Relaxed structures from a DFT study of the Si-terminated fluorite CoSi2(111) / 4 atomic planes of hcp Ru(0001) / Si-terminated fluorite CoSi2(111) junction

They can include metastable forms and reference structures, such as a clean host or a free molecule. Learned potentials proposed many of the starting structures, and made any amorphous part.

The stack (Co56Ru52Si112), relaxed in r2SCAN under constraints:
220
Lattice="9.8798 0 0 -4.9399 8.5562 0 0 0 46" pbc="T T F"
Si 2.117 0.407 6.5
Si 8.468 1.63 6.5
Si 4.94 2.852 6.5
Si 1.411 4.074 6.5
Si -2.117 5.297 6.5
Si 4.234 6.519 6.5
Si 0.706 7.741 6.5
Co 0 0 7.282
Co 6.351 1.222 7.282
Co 2.823 2.445 7.282
Co -0.706 3.667 7.282
Co 5.646 4.889 7.282
Co 2.117 6.112 7.282
Co -1.411 7.334 7.282
Si 4.234 0.815 8.064
Si 0.706 2.037 8.064
Si 7.057 3.259 8.064
Si 3.529 4.482 8.064
Si 0 5.704 8.064
Si -3.529 6.926 8.064
Si 2.823 8.149 8.064
Si 0 0 9.585
Si 6.351 1.222 9.585
Si 2.823 2.445 9.585
Si -0.706 3.667 9.585
Si 5.646 4.889 9.585
Si 2.117 6.112 9.585
Si -1.411 7.334 9.585
Co 4.234 0.815 10.367
Co 0.706 2.037 10.367
Co 7.057 3.259 10.367
Co 3.529 4.482 10.367
Co 0 5.704 10.367
Co -3.529 6.926 10.367
Co 2.823 8.149 10.367
Si 2.117 0.407 11.148
Si 8.468 1.63 11.148
Si 4.94 2.852 11.148
Si 1.411 4.074 11.148
Si -2.117 5.297 11.148
Si 4.234 6.519 11.148
Si 0.706 7.741 11.148
Si 4.229 0.774 12.668
Si 0.748 2.053 12.668
Si 7.058 3.261 12.658
Si 3.526 4.513 12.657
Si 0.029 5.692 12.658
Si -3.561 6.954 12.668
Si 2.8 8.131 12.657
Co 8.508 1.599 13.418
Co 4.896 2.839 13.42
Co -2.106 5.346 13.421
Co 2.121 0.407 13.502
Co 1.458 4.095 13.51
Co 4.196 6.548 13.508
Co 0.704 7.694 13.508
Si 6.358 1.217 14.115
Si -0.698 3.673 14.118
Si 5.641 4.892 14.122
Si 2.798 2.437 14.312
Si -1.4 7.363 14.312
Si -4.915 8.537 14.31
Si 2.12 6.112 14.361
Si 8.539 1.607 15.657
Si 4.891 2.812 15.66
Si -2.125 5.365 15.66
Si 2.123 0.408 15.77
Si 1.427 4.103 15.8
Si 4.206 6.519 15.795
Si 0.733 7.72 15.796
Co 6.408 1.273 16.342
Co -0.768 3.691 16.346
Co 5.66 4.83 16.354
Co 2.728 2.398 16.769
Co -1.389 7.444 16.766
Co -4.85 8.498 16.759
Co 2.125 6.114 16.931
Si 3.71 4.345 17.249
Si 4.421 0.951 17.276
Si 0.499 2.128 17.28
Si 7.058 3.262 17.254
Si -0.203 5.616 17.253
Si -3.488 6.722 17.259
Si 2.848 8.384 17.26
Ru 2.119 0.393 18.614
Ru 6.665 1.631 19.042
Ru -1.224 3.712 19.047
Ru -0.55 0.984 19.149
Ru 5.855 4.384 19.066
Ru 3.979 2.413 19.172
Ru 1.462 3.053 19.22
Ru -2.002 6.339 19.156
Ru 5.111 7.027 19.217
Ru -0.186 8.195 19.21
Ru 3.216 5.076 19.349
Ru 2.466 7.533 19.342
Ru 0.698 5.658 19.35
Ru 5.134 1.254 21.213
Ru 2.519 1.896 21.248
Ru -0.127 2.596 21.203
Ru 7.042 3.246 21.157
Ru 6.301 5.886 21.23
Ru -4.275 8.51 21.209
Ru 7.816 0.616 21.251
Ru 4.415 3.903 21.307
Ru -0.928 5.214 21.265
Ru -1.689 7.86 21.251
Ru 1.771 4.559 21.405
Ru 3.684 6.525 21.401
Ru 0.958 7.199 21.384
Ru 6.655 1.71 23.237
Ru -1.312 3.676 23.232
Ru -0.499 1.036 23.253
Ru 5.924 4.333 23.331
Ru 2.149 0.376 23.386
Ru 4.038 2.35 23.408
Ru 1.387 3.022 23.373
Ru 0.586 5.64 23.435
Ru -2.059 6.34 23.389
Ru 5.205 6.982 23.425
Ru 2.523 7.62 23.387
Ru -0.206 8.282 23.429
Ru 3.297 4.99 23.48
Ru 7.874 0.702 25.296
Ru -0.239 2.578 25.287
Ru 7.123 3.16 25.289
Ru 0.645 0.041 25.428
Ru 5.228 1.209 25.42
Ru -1.002 5.183 25.418
Ru 2.461 1.896 25.481
Ru 6.36 5.823 25.465
Ru 1.01 7.252 25.489
Ru 4.484 3.852 25.571
Ru 1.683 4.523 25.59
Ru 3.674 6.604 25.595
Ru -1.66 7.843 26.024
Si 3.947 1.515 27.378
Si 0.662 2.621 27.385
Si 6.628 3.891 27.388
Si 3.281 4.974 27.383
Si -0.04 6.108 27.357
Si -3.962 7.285 27.362
Si 2.551 8.409 27.378
Co 8.213 2.122 27.707
Co 1.848 0.792 27.871
Co -2.269 5.838 27.869
Co 0.369 8.295 27.879
Co 4.679 3.406 28.283
Co 1.227 4.545 28.291
Co 3.931 6.963 28.296
Si -0.274 0.516 28.841
Si 6.133 1.717 28.842
Si -0.968 4.133 28.838
Si -1.664 7.829 28.867
Si 2.584 2.871 28.977
Si 5.448 5.424 28.977
Si 1.8 6.629 28.981
Si 1.859 0.873 30.326
Si 8.219 2.124 30.277
Si -2.339 5.799 30.326
Si 0.434 8.255 30.327
Si 4.698 3.344 30.516
Si 1.157 4.563 30.52
Si 3.981 7.02 30.522
Co -0.245 0.542 31.13
Co 6.142 1.689 31.13
Co -0.999 4.141 31.128
Co -1.662 7.829 31.135
Co 2.565 2.89 31.217
Co 5.443 5.398 31.217
Co 1.831 6.638 31.22
Si 7.539 0.105 31.981
Si 4.02 1.282 31.97
Si 0.43 2.544 31.98
Si 6.813 3.723 31.98
Si 3.281 4.975 31.98
Si -0.289 6.184 31.969
Si -3.77 7.462 31.97
Si -0.247 0.495 33.489
Si 6.105 1.717 33.489
Si 2.576 2.939 33.489
Si -0.952 4.162 33.489
Si 5.399 5.384 33.489
Si 1.87 6.606 33.489
Si -1.658 7.829 33.489
Co 7.516 0.087 34.271
Co 3.988 1.31 34.271
Co 0.459 2.532 34.271
Co 6.81 3.754 34.271
Co 3.282 4.977 34.271
Co -0.247 6.199 34.271
Co -3.775 7.421 34.271
Si 1.87 0.902 35.053
Si 8.222 2.125 35.053
Si 4.693 3.347 35.053
Si 1.165 4.569 35.053
Si -2.364 5.792 35.053
Si 3.988 7.014 35.053
Si 0.459 8.236 35.053
Si 7.516 0.087 36.574
Si 3.988 1.31 36.574
Si 0.459 2.532 36.574
Si 6.81 3.754 36.574
Si 3.282 4.977 36.574
Si -0.247 6.199 36.574
Si -3.775 7.421 36.574
Co 1.87 0.902 37.356
Co 8.222 2.125 37.356
Co 4.693 3.347 37.356
Co 1.165 4.569 37.356
Co -2.364 5.792 37.356
Co 3.988 7.014 37.356
Co 0.459 8.236 37.356
Si -0.247 0.495 38.138
Si 6.105 1.717 38.138
Si 2.576 2.939 38.138
Si -0.952 4.162 38.138
Si 5.399 5.384 38.138
Si 1.87 6.606 38.138
Si -1.658 7.829 38.138

The stack (Co56Ru52Si112), relaxed in r2SCAN under constraints:
220
Lattice="9.8798 0 0 -4.9399 8.5562 0 0 0 46" pbc="T T F"
Si 2.117 0.407 6.5
Si 8.468 1.63 6.5
Si 4.94 2.852 6.5
Si 1.411 4.074 6.5
Si -2.117 5.297 6.5
Si 4.234 6.519 6.5
Si 0.706 7.741 6.5
Co 0 0 7.282
Co 6.351 1.222 7.282
Co 2.823 2.445 7.282
Co -0.706 3.667 7.282
Co 5.646 4.889 7.282
Co 2.117 6.112 7.282
Co -1.411 7.334 7.282
Si 4.234 0.815 8.064
Si 0.706 2.037 8.064
Si 7.057 3.259 8.064
Si 3.529 4.482 8.064
Si 0 5.704 8.064
Si -3.529 6.926 8.064
Si 2.823 8.149 8.064
Si 0 0 9.585
Si 6.351 1.222 9.585
Si 2.823 2.445 9.585
Si -0.706 3.667 9.585
Si 5.646 4.889 9.585
Si 2.117 6.112 9.585
Si -1.411 7.334 9.585
Co 4.234 0.815 10.367
Co 0.706 2.037 10.367
Co 7.057 3.259 10.367
Co 3.529 4.482 10.367
Co 0 5.704 10.367
Co -3.529 6.926 10.367
Co 2.823 8.149 10.367
Si 2.117 0.407 11.148
Si 8.468 1.63 11.148
Si 4.94 2.852 11.148
Si 1.411 4.074 11.148
Si -2.117 5.297 11.148
Si 4.234 6.519 11.148
Si 0.706 7.741 11.148
Si 4.232 0.844 12.657
Si 0.734 2.026 12.658
Si 7.026 3.286 12.668
Si 3.507 4.466 12.657
Si -0.004 5.663 12.668
Si -3.488 6.944 12.669
Si 2.825 8.149 12.658
Co 8.481 1.677 13.421
Co 4.273 6.49 13.422
Co 0.665 7.726 13.42
Co 2.162 0.43 13.509
Co 4.903 2.88 13.506
Co 1.411 4.027 13.507
Co -2.115 5.299 13.499
Si 0.008 0.007 14.126
Si 6.347 1.224 14.118
Si 2.124 6.105 14.12
Si -0.696 3.696 14.308
Si 5.669 4.87 14.309
Si -1.434 7.328 14.307
Si 2.827 2.447 14.359
Si 8.465 1.693 15.66
Si 4.3 6.5 15.662
Si 0.661 7.698 15.658
Si 2.136 0.438 15.796
Si 4.917 2.846 15.793
Si 1.434 4.051 15.795
Si -2.114 5.3 15.765
Co 6.372 1.156 16.348
Co 9.829 0.024 16.362
Co 2.171 6.153 16.351
Co -0.691 3.781 16.757
Co 5.737 4.822 16.758
Co -1.504 7.293 16.759
Co 2.829 2.446 16.93
Si 4.424 0.682 17.244
Si 0.503 1.959 17.246
Si 3.562 4.705 17.247
Si 2.831 8.145 17.249
Si 7.097 3.039 17.269
Si 0.174 5.847 17.268
Si -3.724 6.995 17.267
Ru -2.111 5.301 18.612
Ru 9.343 0.06 19.075
Ru 6.572 0.723 19.058
Ru -1.284 2.689 19.149
Ru 2.435 6.554 19.067
Ru 5.797 3.394 19.196
Ru 0.523 4.566 19.21
Ru 5.078 5.895 19.157
Ru -0.263 7.325 19.166
Ru -2.795 7.955 19.202
Ru 3.911 1.428 19.333
Ru 1.404 2.021 19.336
Ru 3.157 3.905 19.345
Ru 7.005 2.21 21.195
Ru -0.993 4.248 21.205
Ru 6.254 4.888 21.212
Ru 0.931 6.196 21.24
Ru -1.739 6.841 21.226
Ru 5.48 7.502 21.224
Ru 2.831 8.14 21.204
Ru 5.134 0.25 21.283
Ru -0.208 1.521 21.263
Ru 3.543 5.554 21.301
Ru 2.449 0.891 21.376
Ru 4.33 2.895 21.361
Ru 1.664 3.554 21.387
Ru -1.338 2.67 23.247
Ru 6.664 0.669 23.333
Ru 5.876 3.328 23.273
Ru -2.121 5.333 23.257
Ru 9.276 0.028 23.393
Ru 3.953 1.335 23.422
Ru 1.32 1.975 23.427
Ru 3.202 4.013 23.439
Ru 0.535 4.703 23.37
Ru 5.073 5.973 23.35
Ru 2.437 6.641 23.429
Ru -0.214 7.278 23.408
Ru -2.874 7.938 23.406
Ru 7.05 2.319 25.289
Ru -1.077 4.203 25.297
Ru 6.296 4.795 25.3
Ru -0.196 1.659 25.422
Ru 4.408 2.83 25.439
Ru -1.818 6.825 25.43
Ru 5.127 0.327 25.477
Ru 1.61 3.534 25.484
Ru 5.53 7.453 25.466
Ru 3.635 5.502 25.575
Ru 0.863 6.163 25.556
Ru 2.833 8.226 25.57
Ru 2.437 0.921 26.022
Si 0.141 0.371 27.362
Si 6.641 1.512 27.384
Si 3.104 3.176 27.367
Si -0.185 4.256 27.39
Si 5.775 5.538 27.388
Si 2.431 6.63 27.385
Si -0.896 7.783 27.368
Co 7.372 3.774 27.703
Co 4.466 1.397 27.877
Co 1.011 2.436 27.876
Co -3.117 7.483 27.873
Co 8.028 0.064 28.285
Co 3.828 5.062 28.284
Co 0.37 6.194 28.269
Si -1.114 2.167 28.838
Si 5.284 3.373 28.841
Si -1.816 5.782 28.837
Si 2.435 0.919 28.869
Si 1.735 4.525 28.972
Si 4.599 7.076 28.975
Si 0.96 8.274 28.972
Si 4.531 1.348 30.325
Si 1.016 2.522 30.325
Si 7.373 3.772 30.275
Si -3.186 7.447 30.326
Si 8.075 0.113 30.515
Si 3.852 4.994 30.515
Si 0.312 6.211 30.506
Co 2.435 0.92 31.135
Co -1.091 2.191 31.126
Co 5.297 3.339 31.128
Co -1.842 5.789 31.124
Co 1.719 4.542 31.212
Co 4.595 7.048 31.214
Co 0.987 8.284 31.212
Si 0.325 0.556 31.966
Si 6.693 1.752 31.976
Si 3.174 2.932 31.965
Si -0.415 4.193 31.975
Si 5.968 5.375 31.977
Si 2.434 6.625 31.975
Si -1.132 7.831 31.965
Si 2.436 0.922 33.485
Si -1.092 2.144 33.485
Si 5.259 3.366 33.485
Si 1.731 4.588 33.485
Si -1.798 5.811 33.485
Si 4.554 7.033 33.485
Si 1.025 8.255 33.485
Co 0.319 0.514 34.267
Co 6.671 1.736 34.267
Co 3.142 2.959 34.267
Co -0.386 4.181 34.267
Co 5.965 5.403 34.267
Co 2.436 6.626 34.267
Co -1.092 7.848 34.267
Si 8.082 0.107 35.049
Si 4.554 1.329 35.049
Si 1.025 2.551 35.049
Si 7.376 3.774 35.049
Si 3.848 4.996 35.049
Si 0.319 6.218 35.049
Si -3.209 7.441 35.049
Si 0.319 0.514 36.57
Si 6.671 1.736 36.57
Si 3.142 2.959 36.57
Si -0.386 4.181 36.57
Si 5.965 5.403 36.57
Si 2.436 6.626 36.57
Si -1.092 7.848 36.57
Co 8.082 0.107 37.352
Co 4.554 1.329 37.352
Co 1.025 2.551 37.352
Co 7.376 3.774 37.352
Co 3.848 4.996 37.352
Co 0.319 6.218 37.352
Co -3.209 7.441 37.352
Si 2.436 0.922 38.133
Si -1.092 2.144 38.133
Si 5.259 3.366 38.133
Si 1.731 4.588 38.133
Si -1.798 5.811 38.133
Si 4.554 7.033 38.133
Si 1.025 8.255 38.133

The stack (Co56Ru52Si112), relaxed in r2SCAN under constraints:
220
Lattice="9.8798 0 0 -4.9399 8.5562 0 0 0 46" pbc="T T F"
Si 2.117 0.407 6.5
Si 8.468 1.63 6.5
Si 4.94 2.852 6.5
Si 1.411 4.074 6.5
Si -2.117 5.297 6.5
Si 4.234 6.519 6.5
Si 0.706 7.741 6.5
Co 0 0 7.282
Co 6.351 1.222 7.282
Co 2.823 2.445 7.282
Co -0.706 3.667 7.282
Co 5.646 4.889 7.282
Co 2.117 6.112 7.282
Co -1.411 7.334 7.282
Si 4.234 0.815 8.064
Si 0.706 2.037 8.064
Si 7.057 3.259 8.064
Si 3.529 4.482 8.064
Si 0 5.704 8.064
Si -3.529 6.926 8.064
Si 2.823 8.149 8.064
Si 0 0 9.585
Si 6.351 1.222 9.585
Si 2.823 2.445 9.585
Si -0.706 3.667 9.585
Si 5.646 4.889 9.585
Si 2.117 6.112 9.585
Si -1.411 7.334 9.585
Co 4.234 0.815 10.367
Co 0.706 2.037 10.367
Co 7.057 3.259 10.367
Co 3.529 4.482 10.367
Co 0 5.704 10.367
Co -3.529 6.926 10.367
Co 2.823 8.149 10.367
Si 2.117 0.407 11.148
Si 8.468 1.63 11.148
Si 4.94 2.852 11.148
Si 1.411 4.074 11.148
Si -2.117 5.297 11.148
Si 4.234 6.519 11.148
Si 0.706 7.741 11.148
Si 4.264 0.803 12.658
Si 0.674 2.065 12.668
Si 7.033 3.241 12.657
Si 3.523 4.44 12.668
Si 0.042 5.72 12.668
Si -3.527 6.927 12.656
Si 2.821 8.18 12.657
Co 2.129 0.456 13.421
Co -2.077 5.265 13.42
Co 4.191 6.504 13.42
Co 8.431 1.66 13.508
Co 4.937 2.804 13.508
Co 1.414 4.075 13.505
Co 0.753 7.763 13.509
Si 9.875 0.003 14.116
Si 5.652 4.882 14.116
Si -1.403 7.341 14.116
Si 2.833 2.474 14.313
Si -0.68 3.647 14.313
Si 2.092 6.104 14.312
Si 6.355 1.224 14.36
Si 2.111 0.481 15.66
Si -2.044 5.271 15.659
Si 4.181 6.474 15.659
Si 8.445 1.626 15.797
Si 4.963 2.831 15.797
Si 1.416 4.075 15.775
Si 0.721 7.769 15.798
Co 5.705 4.94 16.344
Co -1.477 7.357 16.345
Co 4.961 8.485 16.344
Co 2.838 2.553 16.77
Co -0.613 3.605 16.77
Co 2.024 6.068 16.77
Co 6.357 1.223 16.929
Si 4.029 0.726 17.245
Si 7.088 3.488 17.245
Si 3.012 8.013 17.245
Si 0.738 1.811 17.274
Si 3.716 4.621 17.274
Si -0.205 5.794 17.274
Si -3.523 6.927 17.268
Ru 1.417 4.076 18.596
Ru 5.957 5.313 19.053
Ru -1.927 7.388 19.055
Ru 5.159 8.08 19.053
Ru 2.233 1.463 19.181
Ru -0.525 2.179 19.228
Ru 4.029 3.341 19.227
Ru -1.253 4.673 19.182
Ru 3.27 6.088 19.182
Ru 0.745 6.703 19.228
Ru 7.45 0.211 19.332
Ru 4.934 0.781 19.331
Ru 6.686 2.676 19.331
Ru 0.662 1.01 21.237
Ru 4.447 4.953 21.236
Ru -0.861 6.259 21.237
Ru -3.525 6.927 21.188
Ru 3.273 0.303 21.26
Ru 7.92 1.697 21.35
Ru 5.162 2.34 21.349
Ru 2.508 2.998 21.281
Ru -0.062 3.667 21.282
Ru 7.101 4.353 21.261
Ru 1.802 5.558 21.281
Ru 3.754 7.569 21.26
Ru 1.045 8.186 21.35
Ru 7.549 0.105 23.296
Ru 4.791 0.747 23.296
Ru 6.727 2.815 23.296
Ru 2.169 1.435 23.409
Ru -0.441 2.142 23.385
Ru 4.017 3.432 23.385
Ru -1.248 4.742 23.408
Ru 5.969 5.443 23.364
Ru 3.324 6.048 23.409
Ru 0.67 6.648 23.385
Ru -2.046 7.334 23.363
Ru -4.616 8.003 23.365
Ru 1.417 4.074 23.457
Ru 7.778 1.664 25.314
Ru 5.261 2.234 25.314
Ru 1.086 8.325 25.314
Ru 3.356 0.266 25.417
Ru 7.026 4.298 25.417
Ru 3.742 7.66 25.419
Ru 0.599 0.981 25.464
Ru 4.502 4.913 25.463
Ru -0.855 6.328 25.463
Ru 2.613 2.921 25.592
Ru -0.181 3.613 25.591
Ru 1.815 5.688 25.592
Ru -3.526 6.925 26.049
Si 2.093 0.634 27.372
Si 8.682 1.719 27.401
Si 4.759 2.988 27.4
Si 1.415 4.074 27.377
Si -1.903 5.206 27.372
Si 4.055 6.38 27.371
Si 0.683 7.512 27.4
Co 6.355 1.221 27.716
Co 5.748 4.932 27.876
Co -1.495 7.396 27.875
Co 4.934 8.448 27.876
Co 2.811 2.516 28.302
Co -0.631 3.643 28.301
Co 2.067 6.061 28.301
Si 4.267 0.819 28.849
Si 7.051 3.231 28.848
Si 2.808 8.17 28.848
Si -3.524 6.925 28.87
Si 0.72 1.963 28.986
Si 3.591 4.527 28.986
Si -0.065 5.73 28.986
Si 6.357 1.221 30.286
Si 5.679 4.897 30.334
Si -1.428 7.354 30.333
Si 4.938 8.527 30.333
Si 2.837 2.442 30.529
Si -0.705 3.66 30.529
Si 2.12 6.119 30.53
Co 4.28 0.785 31.138
Co 7.019 3.238 31.137
Co -3.523 6.926 31.14
Co 2.835 8.197 31.138
Co 0.703 1.989 31.225
Co 3.581 4.497 31.226
Co -0.031 5.736 31.225
Si 2.158 0.379 31.978
Si 8.448 1.641 31.988
Si 4.951 2.821 31.988
Si 1.419 4.074 31.989
Si -2.15 5.281 31.977
Si 4.249 6.561 31.978
Si 0.738 7.76 31.988
Si 4.243 0.815 33.497
Si 0.715 2.037 33.497
Si 7.066 3.26 33.497
Si 3.537 4.482 33.497
Si 0.009 5.704 33.497
Si -3.52 6.927 33.497
Si 2.832 8.149 33.497
Co 2.126 0.408 34.279
Co 8.477 1.63 34.279
Co 4.949 2.852 34.279
Co 1.42 4.075 34.279
Co -2.108 5.297 34.279
Co 4.243 6.519 34.279
Co 0.715 7.742 34.279
Si 0.009 0 35.061
Si 6.36 1.222 35.061
Si 2.832 2.445 35.061
Si -0.697 3.667 35.061
Si 5.654 4.889 35.061
Si 2.126 6.112 35.061
Si -1.403 7.334 35.061
Si 2.126 0.408 36.582
Si 8.477 1.63 36.582
Si 4.949 2.852 36.582
Si 1.42 4.075 36.582
Si -2.108 5.297 36.582
Si 4.243 6.519 36.582
Si 0.715 7.742 36.582
Co 0.009 0 37.364
Co 6.36 1.222 37.364
Co 2.832 2.445 37.364
Co -0.697 3.667 37.364
Co 5.654 4.889 37.364
Co 2.126 6.112 37.364
Co -1.403 7.334 37.364
Si 4.243 0.815 38.146
Si 0.715 2.037 38.146
Si 7.066 3.26 38.146
Si 3.537 4.482 38.146
Si 0.009 5.704 38.146
Si -3.52 6.927 38.146
Si 2.832 8.149 38.146

The stack (Co57Ru52Si114), relaxed in r2SCAN under constraints:
223
Lattice="9.8798 0 0 -4.9399 8.5562 0 0 0 46" pbc="T T F"
Si 2.117 0.407 6.5
Si 8.468 1.63 6.5
Si 4.94 2.852 6.5
Si 1.411 4.074 6.5
Si -2.117 5.297 6.5
Si 4.234 6.519 6.5
Si 0.706 7.741 6.5
Co 0 0 7.282
Co 6.351 1.222 7.282
Co 2.823 2.445 7.282
Co -0.706 3.667 7.282
Co 5.646 4.889 7.282
Co 2.117 6.112 7.282
Co -1.411 7.334 7.282
Si 4.234 0.815 8.064
Si 0.706 2.037 8.064
Si 7.057 3.259 8.064
Si 3.529 4.482 8.064
Si 0 5.704 8.064
Si -3.529 6.926 8.064
Si 2.823 8.149 8.064
Si 0 0 9.585
Si 6.351 1.222 9.585
Si 2.823 2.445 9.585
Si -0.706 3.667 9.585
Si 5.646 4.889 9.585
Si 2.117 6.112 9.585
Si -1.411 7.334 9.585
Co 4.234 0.815 10.367
Co 0.706 2.037 10.367
Co 7.057 3.259 10.367
Co 3.529 4.482 10.367
Co 0 5.704 10.367
Co -3.529 6.926 10.367
Co 2.823 8.149 10.367
Si 2.117 0.407 11.148
Si 8.468 1.63 11.148
Si 4.94 2.852 11.148
Si 1.411 4.074 11.148
Si -2.117 5.297 11.148
Si 4.234 6.519 11.148
Si 0.706 7.741 11.148
Si 4.233 0.845 12.658
Si 0.733 2.026 12.658
Si 7.025 3.287 12.668
Si 3.505 4.465 12.657
Si -0.004 5.664 12.668
Si -3.488 6.942 12.669
Si 2.824 8.149 12.658
Co 8.479 1.677 13.421
Co 4.272 6.488 13.42
Co 0.664 7.728 13.421
Co 2.162 0.43 13.508
Co 4.903 2.881 13.507
Co 1.41 4.027 13.507
Co -2.113 5.298 13.5
Si 0.007 0.006 14.12
Si 6.346 1.225 14.123
Si 2.123 6.105 14.122
Si -0.695 3.695 14.309
Si 5.67 4.871 14.309
Si -1.435 7.328 14.308
Si 2.826 2.446 14.357
Si 8.46 1.694 15.66
Si 4.298 6.499 15.659
Si 0.662 7.702 15.66
Si 2.131 0.438 15.796
Si 4.913 2.852 15.794
Si 1.436 4.05 15.795
Si -2.111 5.299 15.767
Co 9.821 0.023 16.35
Co 6.365 1.163 16.356
Co 2.169 6.154 16.354
Co -0.688 3.775 16.759
Co 5.738 4.829 16.759
Co -1.506 7.293 16.759
Co 2.826 2.446 16.931
Si 4.41 0.684 17.239
Si 3.561 4.706 17.246
Si 2.824 8.148 17.247
Si 0.499 1.948 17.251
Si 7.098 3.05 17.262
Si 0.167 5.842 17.256
Si -3.728 7.009 17.269
Ru -2.11 5.29 18.614
Ru 9.355 0.055 19.053
Ru 6.564 0.724 19.063
Ru 2.44 6.542 19.067
Ru -1.288 2.685 19.153
Ru 5.82 3.377 19.216
Ru 0.523 4.562 19.204
Ru 5.093 5.888 19.156
Ru -0.254 7.31 19.166
Ru -2.778 7.939 19.215
Ru 3.923 1.413 19.344
Ru 1.415 2 19.336
Ru 3.165 3.888 19.336
Ru 7.014 2.209 21.213
Ru -0.978 4.227 21.234
Ru 6.308 4.876 21.213
Ru 0.91 6.174 21.224
Ru 5.505 7.509 21.203
Ru 2.828 8.152 21.181
Ru 5.151 0.232 21.293
Ru -0.227 1.529 21.265
Ru 3.555 5.54 21.26
Ru -1.702 6.826 21.255
Ru 2.475 0.869 21.383
Ru 4.373 2.879 21.36
Ru 1.646 3.551 21.358
Ru 5.122 6 23.228
Ru 9.297 0.013 23.342
Ru -1.334 2.664 23.342
Ru 5.912 3.3 23.323
Ru 3.189 3.971 23.33
Ru -2.057 5.32 23.335
Ru 2.406 6.652 23.329
Ru 6.641 0.681 23.377
Ru 4.019 1.323 23.417
Ru 1.287 1.97 23.366
Ru 0.54 4.684 23.423
Ru -2.869 7.886 23.426
Ru -0.193 7.272 23.481
Ru 6.217 4.909 25.269
Ru 3.641 5.533 25.301
Ru -0.213 1.558 25.409
Ru 2.354 0.91 25.513
Ru 7.08 2.233 25.459
Ru 4.367 2.944 25.469
Ru 1.636 3.471 25.465
Ru -0.938 4.123 25.501
Ru 5.451 7.461 25.495
Ru 2.886 8.204 25.49
Ru 0.933 6.144 25.619
Ru -1.738 6.893 25.632
Ru 5.209 0.24 25.666
Si 3.875 1.448 27.206
Si 5.998 3.473 27.196
Si 2.956 4.272 27.208
Si -2.281 5.175 27.188
Si 2.825 6.622 27.254
Co 5.13 5.713 27.428
Si 7.411 0.957 27.543
Si 0.391 3.643 27.545
Si -0.225 7.224 27.603
Si -3.621 8.502 27.553
Co -1.741 3.141 28.15
Co 1.971 2.034 28.306
Co 4.114 8.045 28.288
Co 1.215 5.586 28.446
Co 4.327 3.225 28.54
Co -2.394 6.859 28.505
Co 5.387 0.654 28.595
Si -0.208 1.553 29.08
Si 3.255 0.272 29.348
Si -0.918 5.192 29.271
Si 1.89 7.632 29.318
Si 6.284 2.556 29.395
Si 5.435 6.498 29.401
Si 2.413 3.954 29.467
Si 1.845 1.885 30.732
Si -1.604 3.143 30.674
Si 4.678 4.264 30.748
Si 3.992 8.045 30.702
Si 1.166 5.604 30.808
Si -2.362 6.792 30.814
Si 5.396 0.654 30.875
Co -0.251 1.502 31.458
Co -0.946 5.147 31.531
Co 3.255 0.29 31.586
Co 6.171 2.727 31.582
Co 2.557 3.928 31.619
Co 5.362 6.34 31.555
Co 1.903 7.602 31.567
Si 7.553 1.078 32.374
Si 4.017 2.316 32.375
Si 0.441 3.511 32.376
Si 6.823 4.761 32.374
Si 3.277 5.966 32.381
Si -0.245 7.195 32.369
Si -3.813 8.407 32.358
Si 3.286 0.264 33.882
Si -0.243 1.486 33.882
Si 6.109 2.709 33.882
Si 2.58 3.931 33.882
Si -0.948 5.153 33.882
Si 5.403 6.375 33.882
Si 1.874 7.598 33.882
Co 7.52 1.079 34.664
Co 3.991 2.301 34.664
Co 0.463 3.523 34.664
Co 6.814 4.746 34.664
Co 3.286 5.968 34.664
Co -0.243 7.19 34.664
Co -3.771 8.413 34.664
Si 5.403 0.671 35.446
Si 1.874 1.894 35.446
Si -1.654 3.116 35.446
Si 4.697 4.338 35.446
Si 1.169 5.561 35.446
Si -2.36 6.783 35.446
Si 3.992 8.005 35.446
Si 7.52 1.079 36.967
Si 3.992 2.301 36.967
Si 0.463 3.523 36.967
Si 6.814 4.746 36.967
Si 3.286 5.968 36.967
Si -0.243 7.19 36.967
Si -3.771 8.413 36.967
Co 5.403 0.671 37.749
Co 1.874 1.894 37.749
Co -1.654 3.116 37.749
Co 4.697 4.338 37.749
Co 1.169 5.561 37.749
Co -2.36 6.783 37.749
Co 3.992 8.005 37.749
Si 3.286 0.264 38.53
Si -0.243 1.486 38.53
Si 6.109 2.709 38.53
Si 2.58 3.931 38.53
Si -0.948 5.153 38.53
Si 5.403 6.375 38.53
Si 1.874 7.598 38.53
